Relaxed structures: LiO2

One point defect at a time was put into LiO2: O vacancy (4-fold site); O vacancy (3-fold site). The perfect cell has 24 atoms. Its lattice was held, and the atoms relaxed.

LiO2 (P21/c), relaxed in PBEsol:
{"group": "P2_1/c", "cell": {"a": 4.584, "b": 4.753, "c": 6.444, "beta": 123.84}, "sites": [["Li", "4e", 0.2178, 0.1377, 0.2319], ["O", "4e", 0.0673, 0.7162, 0.1355], ["O", "4e", 0.3126, 0.5282, 0.1891]]}

A neutral O vacancy (4-fold site) in LiO2 (P21/c), 24-atom cell, spin-polarized, relaxed in PBEsol:
23
Lattice="3.0191 0 -5.6931 4.5595 -4.7526 -0.4718 -4.5595 -4.7526 0.4718" pbc="T T T"
O 2.703 -6.054 -5.038
O 2.865 -1.327 -5.01
O 3.674 -6.893 -4.717
O 3.834 -2.11 -4.635
Li 3.221 -4.017 -4.481
Li 1.009 -1.577 -4.275
O 5.117 -4.519 -4.052
Li -1.347 -4.027 -4.011
O 0.549 -4.391 -3.762
O 1.482 -3.423 -3.814
Li 1.326 -6.167 -3.598
O 1.529 -8.395 -3.5
O 1.487 -0.946 -2.122
O 2 -5.642 -1.821
Li 3.923 -5.548 -1.764
Li 1.994 -3.714 -1.827
O -2.116 -4.882 -1.566
Li 1.998 -7.546 -1.547
Li 0.214 -5.53 -1.21
O -0.762 -7.33 -1.105
O -0.545 -2.684 -1.014
O 0.2 -8.146 -0.724
O 0.466 -3.415 -0.618

A neutral O vacancy (3-fold site) in LiO2 (P21/c), 24-atom cell, relaxed in PBEsol:
23
Lattice="3.0191 0 -5.6931 4.5595 -4.7526 -0.4718 -4.5595 -4.7526 0.4718" pbc="T T T"
O 2.653 -6.222 -5.147
O 2.735 -1.416 -4.949
O 3.683 -2.289 -4.644
Li 3.111 -4.221 -4.509
Li 1.072 -6.448 -4.055
O 5.035 -4.684 -4.135
Li -1.413 -4.23 -3.989
Li 1.05 -1.753 -4.01
O 1.432 -8.519 -3.634
O 0.475 -4.626 -3.6
O 1.425 -3.702 -3.644
O 1.541 -5.734 -2.103
O 2.513 -4.833 -2.106
O 1.561 -1.052 -2.106
Li 1.908 -7.803 -1.671
Li 4.432 -5.26 -1.743
O -2.061 -4.865 -1.661
Li 1.996 -2.998 -1.666
Li -0.157 -5.294 -1.23
O -0.69 -2.47 -1.088
O 0.258 -3.342 -0.782
O -0.597 -7.135 -0.558
O 0.393 -8.173 -0.521
